Relaxed point defects in SnMg4Cd10Te16 (Cm)

Each is one defect in a periodic cell, named by the atoms that it adds and removes. Nearby atoms may have rearranged, and its site needn't be the most stable one. Unless it was free, the lattice is the bulk crystal's, which may come from another functional.

One interstitial Ag atom (AgCd20Mg8Sn2Te32), relaxed in r2SCAN+rVV10 with the lattice free:
63
Lattice="12.9492 0 -0.0056 -0.0032 9.1612 9.1534 12.9427 0 18.3012" pbc="T T T"
Te 8.005 0 2.191
Te 1.615 0 2.283
Cd 9.631 2.299 2.345
Mg 6.424 0 4.479
Ag 12.941 0 4.525
Te 11.339 2.244 4.525
Te 4.852 2.284 4.529
Te 8.112 0 6.763
Te 14.48 0 6.815
Cd 16.114 2.24 6.774
Cd 9.746 2.392 6.8
Te 8.04 4.606 6.821
Te 14.531 4.581 6.824
Mg 12.937 0 9.101
Te 11.333 2.29 9.128
Te 17.764 2.308 9.138
Mg 12.958 4.549 9.106
Mg 6.491 4.595 9.106
Te 11.278 6.842 9.106
Te 4.896 6.867 9.074
Sn 6.519 0 9.163
Cd 3.26 6.833 11.348
Te 14.504 0 11.401
Cd 9.632 2.216 11.385
Te 8.034 4.55 11.394
Te 14.542 4.569 11.376
Cd 9.627 6.862 11.498
Te 20.829 0 11.618
Cd 16.183 2.278 11.611
Mg 12.887 0 13.652
Te 17.966 2.001 13.687
Te 11.284 2.251 13.689
Cd 19.274 4.445 13.678
Cd 12.867 4.585 13.669
Te 4.849 6.877 13.682
Te 11.335 6.917 13.679
Te 20.795 0 15.697
Cd 16.294 2.394 15.848
Te 14.607 0 15.905
Cd 22.5 2.149 15.923
Cd 16.111 6.922 15.927
Te 14.527 4.58 15.977
Te 20.986 4.555 15.969
Cd 9.743 6.769 15.954
Mg 19.465 0 18.105
Sn 12.968 0 18.243
Te 17.842 2.294 18.222
Te 11.274 2.319 18.26
Mg 12.955 4.613 18.259
Mg 19.437 4.566 18.254
Te 11.329 6.871 18.281
Te 17.76 6.853 18.292
Cd 16.206 2.329 20.496
Te 14.539 4.593 20.53
Te 20.98 4.612 20.541
Cd 9.628 6.945 20.538
Cd 16.179 6.884 20.764
Cd 25.813 4.577 22.817
Cd 19.271 4.716 22.831
Te 11.281 6.911 22.842
Te 17.963 7.16 22.84
Cd 16.29 6.767 25.001
Cd 22.497 7.012 25.077
